Relaxed structures: P21/c La2Si2O7(001) on Fm-3m CaS(100)

2 cells of La2Si2O7(001) on 6 of CaS(100), with [100] along [001]; the film is strained by +4.8% and −2.5% in the plane and −0.4% along its normal. The learned potential PET-MAD placed the film on the substrate, for up to three pairs of terminations. DFT then relaxed up to 6 Å on each side of the interface, with the rest of the substrate held and the rest of the film rigid, and the same atoms of each slab alone.

The interface (42 Ca, 24 La, 84 O, 42 S and 24 Si atoms), relaxed in r2SCAN+rVV10:
216
Lattice="4.0193 4.0193 0 -12.0579 12.0579 0 0 0 53.76" pbc="T T F"
S -2.006 2.008 7.18
S -6.026 6.027 7.18
S -2.006 6.027 7.18
S -10.045 10.046 7.18
S -6.026 10.046 7.18
S -10.045 14.066 7.18
Ca -4.016 4.017 7.261
Ca 0.003 4.017 7.261
Ca -8.035 8.036 7.261
Ca -4.016 8.036 7.261
Ca -12.055 12.055 7.261
Ca -8.035 12.055 7.261
Ca -2.007 2.009 10.02
Ca -6.027 6.028 10.02
Ca -2.007 6.028 10.02
Ca -10.046 10.047 10.02
Ca -6.027 10.047 10.02
Ca -10.046 14.067 10.02
S 0 -0.001 10.055
S -4.019 4.019 10.055
S 0.001 4.019 10.055
S -8.038 8.038 10.055
S -4.019 8.038 10.055
S -8.038 12.057 10.055
Ca 0 0 12.878
S -2.01 2.01 12.878
S 2.01 2.01 12.878
Ca -4.019 4.019 12.878
Ca 0 4.019 12.878
S -6.029 6.029 12.878
S -2.01 6.029 12.878
Ca -8.039 8.039 12.878
Ca -4.019 8.039 12.878
S -10.048 10.048 12.878
S -6.029 10.048 12.878
Ca -8.039 12.058 12.878
S 0 0 15.72
Ca -2.01 2.01 15.72
Ca 2.01 2.01 15.72
S -4.019 4.019 15.72
S 0 4.019 15.72
Ca -6.029 6.029 15.72
Ca -2.01 6.029 15.72
S -8.039 8.039 15.72
S -4.019 8.039 15.72
Ca -10.048 10.048 15.72
Ca -6.029 10.048 15.72
S -8.039 12.058 15.72
Ca 0 0 18.562
S -2.01 2.01 18.562
S 2.01 2.01 18.562
Ca -4.019 4.019 18.562
Ca 0 4.019 18.562
S -6.029 6.029 18.562
S -2.01 6.029 18.562
Ca -8.039 8.039 18.562
Ca -4.019 8.039 18.562
S -10.048 10.048 18.562
S -6.029 10.048 18.562
Ca -8.039 12.058 18.562
Ca 1.962 2.011 21.424
S -0.019 3.972 21.444
Ca -2.032 5.943 21.352
Ca 1.981 5.997 21.423
Ca -6.029 6.074 21.419
S -0.071 8.003 21.368
S -7.992 8.055 21.442
S -3.993 8.05 21.374
Ca -9.961 10.07 21.351
Ca -5.997 10.075 21.415
S -8.005 12.129 21.354
S -8.05 16.05 21.377
Ca 3.905 4.006 24.093
S -2.255 5.975 24.101
Ca -0.083 7.721 24.129
Ca -4.01 8.16 24.091
S -9.985 10.286 24.108
Ca -7.728 12.144 24.101
S 1.983 5.88 24.217
S -5.886 10.072 24.2
S -5.874 6.021 24.748
S -10.039 13.91 24.729
Ca -0.2 4.017 24.825
Ca -8.037 8.23 24.812
O 0.287 7.394 26.449
O -7.381 11.798 26.383
O -1.03 5.049 26.753
La -3.386 5.562 26.84
La -9.54 11.401 26.846
O -5.016 13.051 26.782
Si -0.569 6.44 27.437
Si -6.437 12.61 27.416
O -7.244 14.023 27.747
O -1.966 7.274 27.759
O -4.481 6.023 28.83
O -6.281 11.82 28.824
O -9.954 12.54 28.83
O 0.155 6.168 28.865
O 0.732 3.445 29.124
La -2.903 9.011 29.103
O -5.226 9.358 29.149
La -9.002 14.951 29.093
O 2.484 5.196 29.608
O -3.678 11.326 29.551
Si 0.872 4.974 29.708
Si -5.247 10.912 29.691
Si -4.183 6.059 30.43
Si -10.076 12.201 30.419
O -11.572 11.725 30.831
O -3.032 5.024 30.892
O -3.754 7.568 30.919
O -8.995 11.102 30.899
O -5.654 5.678 31.039
O -9.769 13.682 31.084
La -0.217 2.368 31.153
O 0.328 4.865 31.23
La -6.277 8.35 31.157
O -5.73 10.812 31.233
O -2 3.105 32.378
Si -2.74 4.53 32.432
O -8.053 9.121 32.371
Si -8.766 10.561 32.432
La -2.506 8.446 33.079
La -8.535 14.475 33.079
O -4.128 4.175 33.217
O -10.157 10.204 33.217
O -1.908 5.658 33.287
O -7.937 11.687 33.287
O -0.666 0.859 33.363
O 0.822 3.069 33.41
O -6.695 6.888 33.363
O -5.207 9.098 33.41
La 0.545 5.482 33.562
La -5.484 11.511 33.562
Si 0.438 1.708 34.224
Si -5.59 7.737 34.224
O -4.153 7.026 34.327
O -10.182 13.055 34.327
O -1.712 8.397 35.348
O -7.741 14.425 35.348
La -3.33 5.245 35.465
La -9.359 11.274 35.465
O -2.694 2.756 35.565
O -8.723 8.785 35.565
O -0.115 1.985 35.727
O -6.144 8.014 35.727
O -0.773 4.564 35.865
O -6.802 10.593 35.865
Si -1.214 3.044 36.261
Si -7.243 9.073 36.261
Si -2.014 8.213 36.921
Si -8.043 14.242 36.921
O -2.458 6.693 37.318
O -8.487 12.722 37.318
O 2.916 3.247 37.451
O -3.113 9.276 37.451
O -0.536 8.5 37.621
O -6.565 14.529 37.621
La 0.101 6.008 37.718
La -5.928 12.037 37.718
O -1.511 2.861 37.835
O -7.54 8.89 37.835
O 0.929 4.238 38.864
O -5.1 10.266 38.864
Si 2.366 3.523 38.956
Si -3.663 9.552 38.956
La -3.774 5.774 39.62
La -9.803 11.803 39.62
O 1.983 2.16 39.768
O 3.476 4.367 39.817
O -4.046 8.189 39.768
O -2.553 10.396 39.817
O -1.317 5.605 39.895
O -7.346 11.634 39.895
O 0.902 7.092 39.965
O -5.127 13.121 39.965
La -0.721 2.812 40.101
La -6.75 8.841 40.101
Si -0.471 6.711 40.761
O -1.224 8.122 40.839
Si -6.5 12.74 40.761
O -7.253 14.151 40.839
O -3.555 6.42 41.937
O -9.584 12.449 41.937
O 0.492 3.579 42.104
La -2.968 8.9 42.055
O -5.537 9.608 42.104
La -8.997 14.929 42.055
O -0.234 6.162 42.277
O -6.263 12.191 42.277
O 2.318 5.478 42.364
O -3.711 11.506 42.364
Si 0.809 5.048 42.789
Si -5.22 11.077 42.789
Si -4.002 6.296 43.495
Si -10.031 12.325 43.495
O -5.596 5.981 43.64
O -11.625 12.01 43.64
La -0.236 2.275 44.064
O -3.935 7.851 44.053
La -6.265 8.304 44.064
O -9.964 13.88 44.053
O -3.062 5.231 44.284
O -9.091 11.26 44.284
O 0.658 4.75 44.378
O -5.371 10.779 44.378
O -1.826 3.173 45.507
O -7.855 9.202 45.507
Si -2.735 4.555 45.736
Si -8.764 10.584 45.736
La 0.266 5.825 46.407
O -0.028 7.968 46.445
La -5.763 11.854 46.407
O -6.057 13.997 46.445
O -1.863 5.562 46.627
O -7.891 11.591 46.627

The strained slab of P21/c La2Si2O7(001) alone (24 La, 84 O and 24 Si atoms), relaxed in r2SCAN+rVV10:
132
Lattice="4.0193 4.0193 0 -12.0579 12.0579 0 0 0 33.6" pbc="T T F"
O -1.274 5.63 6.706
O -7.302 11.658 6.706
O -3.132 3.204 7.004
La -3.402 5.349 7.009
O -9.162 9.233 7.003
La -9.432 11.378 7.01
Si -0.473 6.65 7.654
Si -6.503 12.678 7.653
O -1.408 8.022 7.834
O -7.438 14.05 7.833
O -3.886 6.461 9.004
O -9.916 12.489 9.004
O -0.21 5.991 9.125
O -6.24 12.021 9.126
La -3.004 8.97 9.315
La -9.032 14.998 9.315
O 0.689 3.393 9.36
O -5.341 9.423 9.36
O 2.337 5.262 9.792
O -3.693 11.292 9.792
Si 0.743 4.942 9.927
Si -5.287 10.971 9.928
Si -4.036 6.179 10.599
Si -10.065 12.207 10.599
O -5.556 5.755 11.008
O -11.585 11.783 11.008
O -2.989 5.067 11.118
O -9.018 11.095 11.118
O -3.726 7.659 11.264
O -9.755 13.687 11.265
La -0.26 2.333 11.366
La -6.289 8.362 11.366
O 0.272 4.816 11.474
O -5.757 10.845 11.474
O -2.029 3.094 12.59
Si -2.745 4.532 12.649
O -8.058 9.123 12.591
Si -8.774 10.561 12.649
La -2.513 8.445 13.296
La -8.543 14.474 13.296
O -4.135 4.174 13.433
O -10.164 10.203 13.433
O -1.915 5.658 13.504
O -7.944 11.687 13.504
O -0.673 0.859 13.58
O 0.815 3.068 13.626
O -6.702 6.888 13.58
O -5.214 9.097 13.626
La 0.537 5.481 13.778
La -5.492 11.51 13.778
Si 0.431 1.708 14.441
Si -5.598 7.737 14.441
O -4.16 7.025 14.543
O -10.189 13.054 14.543
O -1.72 8.396 15.564
O -7.749 14.425 15.564
La -3.337 5.245 15.681
La -9.366 11.274 15.681
O -2.702 2.756 15.781
O -8.73 8.785 15.781
O -0.123 1.984 15.944
O -6.152 8.013 15.944
O -0.78 4.564 16.082
O -6.809 10.593 16.082
Si -1.222 3.043 16.478
Si -7.251 9.072 16.478
Si -2.021 8.213 17.138
Si -8.05 14.241 17.138
O -2.465 6.693 17.535
O -8.494 12.722 17.535
O 2.909 3.246 17.667
O -3.12 9.275 17.667
O -0.544 8.5 17.838
O -6.573 14.528 17.838
La 0.094 6.008 17.935
La -5.935 12.036 17.935
O -1.518 2.861 18.051
O -7.547 8.89 18.051
O 0.922 4.237 19.081
O -5.107 10.266 19.081
Si 2.359 3.522 19.173
Si -3.67 9.551 19.173
La -3.781 5.774 19.836
La -9.81 11.803 19.836
O 1.976 2.16 19.985
O 3.468 4.366 20.034
O -4.053 8.189 19.985
O -2.561 10.395 20.034
O -1.324 5.604 20.112
O -7.353 11.633 20.112
O 0.894 7.092 20.182
O -5.135 13.121 20.182
La -0.728 2.812 20.318
La -6.757 8.841 20.318
Si -0.479 6.711 20.977
Si -6.507 12.74 20.977
O -1.232 8.122 21.055
O -7.261 14.151 21.055
O -3.562 6.419 22.153
O -9.591 12.448 22.153
O 0.485 3.579 22.321
La -2.976 8.9 22.272
O -5.544 9.608 22.321
La -9.005 14.929 22.272
O -0.241 6.162 22.494
O -6.27 12.191 22.494
O 2.311 5.477 22.581
O -3.718 11.506 22.581
Si 0.802 5.048 23.006
Si -5.227 11.076 23.006
Si -4.01 6.296 23.712
Si -10.039 12.325 23.712
O -5.603 5.981 23.857
O -11.632 12.01 23.857
La -0.244 2.274 24.28
O -3.942 7.85 24.27
La -6.273 8.303 24.28
O -9.971 13.879 24.27
O -3.069 5.23 24.5
O -9.098 11.259 24.5
O 0.65 4.75 24.595
O -5.378 10.778 24.595
O -1.833 3.172 25.724
O -7.862 9.201 25.724
Si -2.742 4.555 25.952
Si -8.771 10.584 25.952
La 0.258 5.825 26.623
La -5.771 11.854 26.623
O -0.035 7.968 26.661
O -6.064 13.997 26.661
O -1.87 5.562 26.843
O -7.899 11.591 26.843

The interface (42 Ca, 24 La, 84 O, 42 S and 24 Si atoms), relaxed in r2SCAN+rVV10:
216
Lattice="4.0193 4.0193 0 -12.0579 12.0579 0 0 0 51.84" pbc="T T F"
S -2.006 2.008 6.556
Ca -4.016 4.017 6.637
Ca 0.003 4.017 6.637
S -6.026 6.027 6.556
S -2.006 6.027 6.556
Ca -8.035 8.036 6.637
Ca -4.016 8.036 6.637
S -10.045 10.046 6.556
S -6.026 10.046 6.556
Ca -12.055 12.055 6.637
Ca -8.035 12.055 6.637
S -10.045 14.066 6.556
S 0 -0.001 9.431
Ca -2.007 2.009 9.396
S -4.019 4.019 9.431
S 0.001 4.019 9.431
Ca -6.027 6.028 9.396
Ca -2.007 6.028 9.396
S -8.038 8.038 9.431
S -4.019 8.038 9.431
Ca -10.046 10.047 9.396
Ca -6.027 10.047 9.396
S -8.038 12.057 9.431
Ca -10.046 14.067 9.396
Ca 0 0 12.253
S -2.01 2.01 12.253
S 2.01 2.01 12.253
Ca -4.019 4.019 12.253
Ca 0 4.019 12.253
S -6.029 6.029 12.253
S -2.01 6.029 12.253
Ca -8.039 8.039 12.253
Ca -4.019 8.039 12.253
S -10.048 10.048 12.253
S -6.029 10.048 12.253
Ca -8.039 12.058 12.253
S 0 0 15.095
Ca -2.01 2.01 15.095
Ca 2.01 2.01 15.095
S -4.019 4.019 15.095
S 0 4.019 15.095
Ca -6.029 6.029 15.095
Ca -2.01 6.029 15.095
S -8.039 8.039 15.095
S -4.019 8.039 15.095
Ca -10.048 10.048 15.095
Ca -6.029 10.048 15.095
S -8.039 12.058 15.095
Ca 0 0 17.937
S -2.01 2.01 17.937
S 2.01 2.01 17.937
Ca -4.019 4.019 17.937
Ca 0 4.019 17.937
S -6.029 6.029 17.937
S -2.01 6.029 17.937
Ca -8.039 8.039 17.937
Ca -4.019 8.039 17.937
S -10.048 10.048 17.937
S -6.029 10.048 17.937
Ca -8.039 12.058 17.937
Ca 2.051 2.116 20.738
S -11.96 12.102 20.711
S -8.029 12.063 20.735
Ca -2.009 2.025 20.759
S 0.004 4.032 20.798
Ca -1.997 5.976 20.849
S -4.052 7.965 20.794
S -0.039 8.04 20.774
Ca -6.031 10.011 20.762
Ca -2.069 9.998 20.79
Ca -10.039 10.054 20.751
S -4.051 12.051 20.819
Ca 0.121 0.371 23.442
Ca -7.988 12.013 23.443
S -2.029 2.051 23.48
Ca 0.036 7.92 23.524
S -6.115 10.058 23.496
S -9.724 14.155 23.501
Ca -4.216 7.918 23.619
S -2.058 9.786 23.697
Ca -4.092 12.039 23.771
S -2.086 6.004 23.956
Ca 0.067 4.075 24.116
S -10.123 10.162 24.118
O 0.015 0.854 25.75
O -7.236 7.681 25.828
O -4.64 8.474 25.85
O 1.423 3.119 26.158
O -1.069 3.355 26.284
La -8.486 14.738 26.267
Si 0.102 2.273 26.549
Si -6.101 8.561 26.574
La -2.758 9.544 26.557
O -6.565 10.006 27.039
La -2.317 4.43 27.79
O 0.555 6.413 27.761
O -5.512 12.599 27.819
O -4.604 5.389 27.909
O -5.892 7.605 27.954
La -8.477 10.637 27.955
O -11.002 11.351 28.071
O 0.198 1.874 28.154
O -9.213 13.256 28.204
O -3.195 7.693 28.324
Si -4.575 6.893 28.628
Si -10.745 12.869 28.682
Si 0.448 6.013 29.307
Si -5.593 12.085 29.333
O -1.085 5.558 29.693
O 1.524 4.911 29.836
O -4.509 10.965 29.824
O -7.111 11.629 29.774
O -3.231 3.436 30.073
La -1.629 8.178 30.148
O -9.28 9.492 30.139
O -4.849 6.583 30.188
La -7.728 14.166 30.173
O -10.86 12.629 30.264
O 2.577 2.989 31.298
O -3.446 9.019 31.278
Si 1.819 4.41 31.36
Si -4.209 10.437 31.352
La -1.948 4.284 32.025
La -7.977 10.313 32.025
O -1.349 1.497 32.233
O 0.45 4.032 32.162
O -7.378 7.526 32.233
O -5.579 10.061 32.162
O -2.117 6.746 32.309
O -8.146 12.775 32.309
O -4.648 4.936 32.356
O -10.677 10.965 32.356
La 1.103 1.32 32.507
La -4.926 7.349 32.507
Si -1.013 7.595 33.17
Si -7.042 13.624 33.17
O 0.424 6.883 33.273
O -5.604 12.912 33.273
O -1.154 4.235 34.294
O -7.183 10.264 34.294
La 1.247 5.103 34.41
La -4.781 11.132 34.41
O 1.883 2.614 34.511
O -4.146 8.643 34.511
O -1.567 7.871 34.673
O -7.596 13.9 34.673
O -0.214 0.403 34.811
O -6.243 6.432 34.811
Si -2.666 8.93 35.207
Si -8.695 14.959 35.207
Si -1.455 4.051 35.867
Si -7.484 10.08 35.867
O -1.9 2.532 36.264
O -7.929 8.56 36.264
O -2.554 5.114 36.396
O -8.583 11.143 36.396
O 0.022 4.338 36.567
O -6.007 10.367 36.567
La 0.66 1.846 36.664
La -5.369 7.875 36.664
O -2.962 8.748 36.781
O -8.991 14.777 36.781
O -4.541 6.105 37.81
O -10.57 12.134 37.81
Si -3.105 5.39 37.902
Si -9.134 11.419 37.902
La 0.804 5.632 38.565
La -5.225 11.661 38.565
O -3.487 4.027 38.714
O -9.516 10.056 38.714
O -0.758 1.443 38.841
O -1.995 6.234 38.763
O -6.787 7.472 38.841
O -8.024 12.263 38.763
O 1.46 2.931 38.911
O -4.569 8.96 38.911
La -2.172 8.698 39.047
La -8.201 14.727 39.047
Si 0.087 2.55 39.706
Si -5.942 8.578 39.706
O -0.666 3.96 39.784
O -6.695 9.989 39.784
La -2.436 4.814 40.934
O -4.875 5.52 40.931
O 0.649 6.412 40.856
La -8.465 10.843 40.934
O -10.904 11.549 40.931
O -5.379 12.441 40.856
O 0.387 2.013 41.22
O -3.026 7.452 41.223
O -5.642 8.042 41.22
O -9.055 13.481 41.223
Si -4.52 6.963 41.696
Si -10.549 12.992 41.696
Si 0.501 6.118 42.437
Si -5.528 12.147 42.437
O 1.559 4.996 42.927
O -1.037 5.697 42.856
O -4.47 11.025 42.927
O -7.066 11.726 42.856
O -3.264 3.591 43.125
La -1.737 8.476 43.084
O -9.293 9.62 43.125
La -7.766 14.505 43.084
O -4.486 6.501 43.224
O -10.515 12.529 43.224
O 2.939 3.411 44.492
Si 1.985 4.7 44.524
O -3.09 9.44 44.492
Si -4.044 10.728 44.524
La -1.488 4.148 44.794
La -7.517 10.177 44.794
O -1.325 2.046 45.03
O -7.354 8.075 45.03
O 0.571 4.51 45.297
O -5.458 10.539 45.297

The strained slab of P21/c La2Si2O7(001) alone (24 La, 84 O and 24 Si atoms), relaxed in r2SCAN+rVV10:
132
Lattice="4.0193 4.0193 0 -12.0579 12.0579 0 0 0 33.6" pbc="T T F"
O -6.904 7.296 6.978
O 1.264 2.363 7.09
O -4.64 8.808 7.075
O -0.926 0.96 7.457
Si -6.12 8.531 7.587
La -8.775 14.936 7.611
O -6.986 9.902 7.737
Si -0.114 2.272 7.954
O -0.948 3.632 8.044
La -3.58 9.99 8.566
O 0.471 6.581 9.122
O -5.208 12.234 9.113
La -2.51 4.643 9.176
O -5.029 5.545 9.338
O -5.894 8.095 9.28
La -8.368 10.531 9.257
O -10.879 11.337 9.251
O 0.404 1.907 9.508
O -9.067 13.244 9.519
O -3.318 7.582 9.792
Si -4.83 7.036 10.003
Si -10.604 12.825 9.955
Si 0.409 6.084 10.636
Si -5.506 11.986 10.666
O -1.11 5.603 11.047
O -7.036 11.555 11.046
O 1.502 4.983 11.151
O -4.441 10.841 11.16
O -3.273 3.499 11.436
La -1.66 8.21 11.442
O -9.242 9.425 11.39
O -10.723 12.508 11.536
La -7.697 14.17 11.469
O -5.216 6.766 11.554
O 2.568 3 12.538
Si 1.802 4.423 12.654
O -3.435 8.965 12.695
Si -4.173 10.384 12.725
La -1.949 4.276 13.342
La -7.978 10.304 13.342
O 0.449 4.024 13.479
O -5.58 10.053 13.479
O -1.351 1.488 13.55
O -2.118 6.737 13.626
O -7.379 7.517 13.55
O -8.147 12.766 13.626
O -4.649 4.928 13.673
O -10.678 10.957 13.673
La 1.102 1.312 13.825
La -4.927 7.341 13.825
Si -1.014 7.586 14.487
Si -7.043 13.615 14.487
O 0.423 6.875 14.59
O -5.605 12.904 14.59
O -1.155 4.226 15.611
O -7.184 10.255 15.611
La 1.246 5.094 15.727
La -4.782 11.123 15.727
O 1.882 2.606 15.828
O -4.147 8.634 15.828
O -1.568 7.863 15.99
O -7.597 13.892 15.99
O -0.215 0.394 16.128
O -6.244 6.423 16.128
Si -2.667 8.922 16.524
Si -8.696 14.951 16.524
Si -1.456 4.043 17.184
Si -7.485 10.072 17.184
O -1.901 2.523 17.581
O -7.93 8.552 17.581
O -2.555 5.106 17.713
O -8.584 11.134 17.713
O 0.021 4.33 17.884
O -6.008 10.359 17.884
La 0.659 1.838 17.981
La -5.37 7.867 17.981
O -2.963 8.739 18.098
O -8.992 14.768 18.098
O -4.542 6.096 19.127
O -10.571 12.125 19.127
Si -3.106 5.382 19.219
Si -9.135 11.41 19.219
La 0.803 5.623 19.882
La -5.226 11.652 19.882
O -3.488 4.019 20.031
O -9.518 10.048 20.031
O -1.996 6.225 20.08
O -8.025 12.254 20.08
O -0.759 1.434 20.158
O 1.459 2.922 20.228
O -6.788 7.463 20.158
O -4.57 8.951 20.228
La -2.173 8.69 20.364
La -8.202 14.719 20.364
Si 0.086 2.541 21.023
Si -5.943 8.57 21.023
O -0.667 3.952 21.101
O -6.696 9.981 21.101
O -4.876 5.511 22.248
O 0.648 6.404 22.173
O -10.905 11.54 22.248
O -5.38 12.433 22.173
La -2.437 4.805 22.251
La -8.466 10.834 22.251
O 0.386 2.005 22.537
O -3.027 7.444 22.54
O -5.643 8.034 22.537
O -9.056 13.473 22.54
Si -4.521 6.955 23.014
Si -10.549 12.984 23.014
Si 0.5 6.11 23.754
Si -5.529 12.139 23.754
O 1.558 4.988 24.244
O -1.038 5.688 24.173
O -4.471 11.017 24.244
O -7.067 11.717 24.173
O -3.265 3.582 24.442
La -1.738 8.467 24.401
O -9.294 9.611 24.442
La -7.767 14.496 24.401
O -4.487 6.492 24.542
O -10.516 12.521 24.542
O 2.938 3.403 25.809
Si 1.984 4.691 25.841
O -3.091 9.432 25.809
Si -4.045 10.72 25.841
La -1.489 4.14 26.111
La -7.518 10.169 26.111
O -1.326 2.037 26.348
O -7.355 8.066 26.348
O 0.57 4.502 26.613
O -5.459 10.53 26.613
